Relaxed surfaces of CuPt2 (P-3m1)

Miller indices refer to the conventional cell with roughly a = 2.7 Å, c = 6.6 Å. A slab's termination, or an adsorbate's site, needn't be the most stable one. Unless it was free, the lattice is the bulk crystal's, which may come from another functional.

A (0001) slab (2 Cu and 4 Pt atoms), relaxed in RPBE:
6
Lattice="2.7645 0 0 -1.3823 2.3942 0 0 0 25.2686" pbc="T T F"
Pt 1.382 0.798 7.127
Cu 0 0 9.271
Pt 0 1.596 11.424
Pt 1.382 0.798 13.845
Cu 0 0 15.998
Pt 0 1.596 18.141

A (0001) slab with H added as an adsorbate (8 Cu, 1 H and 16 Pt atoms), relaxed in RPBE with the first 16 atoms held:
25
Lattice="5.5291 0 0 -2.7645 4.7883 0 0 0 25.2686" pbc="T T F"
Pt 1.382 0.798 5.877
Pt 4.147 0.798 5.877
Pt 0 3.192 5.877
Pt 2.765 3.192 5.877
Cu 0 0 8.021
Cu 2.765 0 8.021
Cu -1.382 2.394 8.021
Cu 1.382 2.394 8.021
Pt 0 1.596 10.174
Pt 2.765 1.596 10.174
Pt -1.382 3.99 10.174
Pt 1.382 3.99 10.174
Pt 1.382 0.798 12.595
Pt 4.147 0.798 12.595
Pt 0 3.192 12.595
Pt 2.765 3.192 12.595
Cu -1.382 2.394 14.75
Cu 0.003 0.002 14.756
Cu 2.762 0.002 14.756
Cu 1.382 2.391 14.756
Pt -0.03 1.614 16.936
Pt 2.795 1.614 16.936
Pt -1.382 3.955 16.936
Pt 1.382 3.99 16.898
H 1.382 0.798 17.815

A (0001) slab with H added as an adsorbate (8 Cu, 1 H and 16 Pt atoms), relaxed in RPBE with the first 16 atoms held:
25
Lattice="5.5291 0 0 -2.7645 4.7883 0 0 0 25.2686" pbc="T T F"
Pt 1.382 0.798 5.877
Pt 4.147 0.798 5.877
Pt 0 3.192 5.877
Pt 2.765 3.192 5.877
Cu 0 0 8.021
Cu 2.765 0 8.021
Cu -1.382 2.394 8.021
Cu 1.382 2.394 8.021
Pt 0 1.596 10.174
Pt 2.765 1.596 10.174
Pt -1.382 3.99 10.174
Pt 1.382 3.99 10.174
Pt 1.382 0.798 12.595
Pt 4.147 0.798 12.595
Pt 0 3.192 12.595
Pt 2.765 3.192 12.595
Cu 0 0 14.763
Cu -1.381 2.395 14.751
Cu 1.381 2.395 14.751
Cu 0 4.786 14.751
Pt 0 1.629 16.943
Pt 2.765 1.596 16.889
Pt -1.354 3.974 16.943
Pt 1.354 3.974 16.943
H 0 0 17.825

A (0001) slab with H added as an adsorbate (8 Cu, 1 H and 16 Pt atoms), relaxed in RPBE with the first 16 atoms held:
25
Lattice="5.5291 0 0 -2.7645 4.7883 0 0 0 25.2686" pbc="T T F"
Pt 1.382 0.798 5.877
Pt 4.147 0.798 5.877
Pt 0 3.192 5.877
Pt 2.765 3.192 5.877
Cu 0 0 8.021
Cu 2.765 0 8.021
Cu -1.382 2.394 8.021
Cu 1.382 2.394 8.021
Pt 0 1.596 10.174
Pt 2.765 1.596 10.174
Pt -1.382 3.99 10.174
Pt 1.382 3.99 10.174
Pt 1.382 0.798 12.595
Pt 4.147 0.798 12.595
Pt 0 3.192 12.595
Pt 2.765 3.192 12.595
Cu 0 0.014 14.755
Cu 2.765 0 14.751
Cu -1.37 2.387 14.755
Cu 1.37 2.387 14.755
Pt 2.765 1.597 16.899
Pt -1.383 3.99 16.899
Pt 1.383 3.99 16.899
Pt 0 1.596 17.003
H 0 1.596 18.564

A (0001) slab with O2H added as an adsorbate (8 Cu, 1 H, 2 O and 16 Pt atoms), relaxed in RPBE with the first 16 atoms held:
27
Lattice="5.5291 0 0 -2.7645 4.7883 0 0 0 25.2686" pbc="T T F"
Pt 1.382 0.798 5.877
Pt 4.147 0.798 5.877
Pt 0 3.192 5.877
Pt 2.765 3.192 5.877
Cu 0 0 8.021
Cu 2.765 0 8.021
Cu -1.382 2.394 8.021
Cu 1.382 2.394 8.021
Pt 0 1.596 10.174
Pt 2.765 1.596 10.174
Pt -1.382 3.99 10.174
Pt 1.382 3.99 10.174
Pt 1.382 0.798 12.595
Pt 4.147 0.798 12.595
Pt 0 3.192 12.595
Pt 2.765 3.192 12.595
Cu 2.758 0.004 14.733
Cu -0.003 0.042 14.759
Cu -1.348 2.372 14.758
Cu 1.353 2.374 14.753
Pt 2.762 1.598 16.872
Pt -1.387 3.99 16.865
Pt 1.376 3.991 16.861
Pt -0.007 1.595 17.028
O 0.164 1.643 19.09
O 4.464 1.482 19.789
H 4.432 0.511 19.934
